Relaxed crystal structures

PdV2Se6 (C2/m), relaxed in r2SCAN+rVV10:
{"group": "C2/m", "cell": {"a": 12.411, "b": 3.212, "c": 10.173, "beta": 115.81}, "sites": [["Pd", "2a", 0, 0, 0], ["V", "4i", 0.3235, 0, 0.7085], ["Se", "4i", 0.0094, 0, 0.2457], ["Se", "4i", 0.218, 0, 0.132], ["Se", "4i", 0.3345, 0, 0.4569]]}

Cs6PdS2 (P-31m), relaxed in r2SCAN+rVV10:
{"group": "P-31m", "cell": {"a": 9.157, "c": 5.531}, "sites": [["Pd", "1a", 0, 0, 0], ["S", "2c", "1/3", "2/3", 0], ["Cs", "6k", 0.336, 0, 0.2665]]}

Cs2S (P-3m1), relaxed in r2SCAN+rVV10:
{"group": "P-3m1", "cell": {"a": 5.288, "c": 5.446}, "sites": [["Cs", "2d", "1/3", "2/3", 0.2693], ["S", "1a", 0, 0, 0]]}

Cs6PdAu2 (P-31m), relaxed in r2SCAN+rVV10:
{"group": "P-31m", "cell": {"a": 8.729, "c": 8.888}, "sites": [["Pd", "1a", 0, 0, 0], ["Au", "2c", "1/3", "2/3", 0], ["Cs", "6k", 0.3215, 0, 0.2176]]}

Cs2Na6Pd (P-3m1), relaxed in r2SCAN+rVV10:
{"group": "P-3m1", "cell": {"a": 5.346, "c": 17.057}, "sites": [["Pd", "1a", 0, 0, 0], ["Na", "2d", "1/3", "2/3", 0.0545], ["Na", "2d", "2/3", "1/3", 0.1216], ["Na", "2c", 0, 0, 0.1723], ["Cs", "2d", "1/3", "2/3", 0.3619]]}

Cs2Na6Pd (P-4m2), relaxed in r2SCAN+rVV10:
{"group": "P-4m2", "cell": {"a": 5.371, "c": 17.132}, "sites": [["Pd", "1a", 0, 0, 0], ["Na", "2g", 0, 0.5, 0.0007], ["Na", "2e", 0, 0, 0.1623], ["Na", "2f", 0.5, 0.5, 0.1418], ["Cs", "2g", 0, 0.5, 0.3746]]}

Cs2Ba6Pd (P-3m1), relaxed in r2SCAN+rVV10:
{"group": "P-3m1", "cell": {"a": 4.661, "c": 31.174}, "sites": [["Pd", "1a", 0, 0, 0], ["Ba", "2d", "1/3", "2/3", 0.0537], ["Ba", "2c", 0, 0, 0.1725], ["Ba", "2d", "2/3", "1/3", 0.2901], ["Cs", "2d", "1/3", "2/3", 0.4257]]}

Rb2Sr6Pd (P-3m1), relaxed in r2SCAN+rVV10:
{"group": "P-3m1", "cell": {"a": 4.41, "c": 29.426}, "sites": [["Pd", "1a", 0, 0, 0], ["Sr", "2d", "1/3", "2/3", 0.0555], ["Sr", "2c", 0, 0, 0.1758], ["Sr", "2d", "2/3", "1/3", 0.2929], ["Rb", "2d", "1/3", "2/3", 0.4258]]}

Cs2PdCd6 (P-3m1), relaxed in r2SCAN:
{"group": "P-3m1", "cell": {"a": 4.795, "c": 16.302}, "sites": [["Pd", "1a", 0, 0, 0], ["Cd", "2d", "1/3", "2/3", 0.049], ["Cd", "2d", "2/3", "1/3", 0.1389], ["Cd", "2c", 0, 0, 0.1698], ["Cs", "2d", "1/3", "2/3", 0.3312]]}

Cs2PdCd6 (C2/m), relaxed in r2SCAN+rVV10:
{"group": "C2/m", "cell": {"a": 8.949, "b": 4.797, "c": 15.623, "beta": 100.98}, "sites": [["Pd", "2a", 0, 0, 0], ["Cd", "4i", 0.3482, 0, 0.0158], ["Cd", "4i", 0.1911, 0, 0.1649], ["Cd", "4i", 0.8722, 0, 0.1558], ["Cs", "4i", 0.5835, 0, 0.334]]}

Rb2Li6Pd (P-3m1), relaxed in r2SCAN:
{"group": "P-3m1", "cell": {"a": 4.622, "c": 15.452}, "sites": [["Pd", "1a", 0, 0, 0], ["Li", "2d", "1/3", "2/3", 0.0649], ["Li", "2d", "2/3", "1/3", 0.096], ["Li", "2c", 0, 0, 0.1652], ["Rb", "2d", "1/3", "2/3", 0.3566]]}

K2Li6Pd (P-3m1), relaxed in r2SCAN:
{"group": "P-3m1", "cell": {"a": 4.562, "c": 14.721}, "sites": [["Pd", "1a", 0, 0, 0], ["Li", "2d", "1/3", "2/3", 0.0666], ["Li", "2d", "2/3", "1/3", 0.1022], ["Li", "2c", 0, 0, 0.1749], ["K", "2d", "1/3", "2/3", 0.3622]]}

Rb2PdCd6 (C2/m), relaxed in r2SCAN:
{"group": "C2/m", "cell": {"a": 8.924, "b": 4.842, "c": 15.149, "beta": 102.54}, "sites": [["Pd", "2a", 0, 0, 0], ["Cd", "4i", 0.3487, 0, 0.0161], ["Cd", "4i", 0.2011, 0, 0.1727], ["Cd", "4i", 0.8802, 0, 0.1632], ["Rb", "4i", 0.5978, 0, 0.3361]]}

K2Li6Pd (R-3m), relaxed in r2SCAN+rVV10:
{"group": "R-3m", "cell": {"a": 4.54, "c": 43.957}, "sites": [["Pd", "3a", 0, 0, 0], ["Li", "6c", 0, 0, 0.3112], ["Li", "6c", 0, 0, 0.3678], ["Li", "6c", 0, 0, 0.0589], ["K", "6c", 0, 0, 0.212]]}
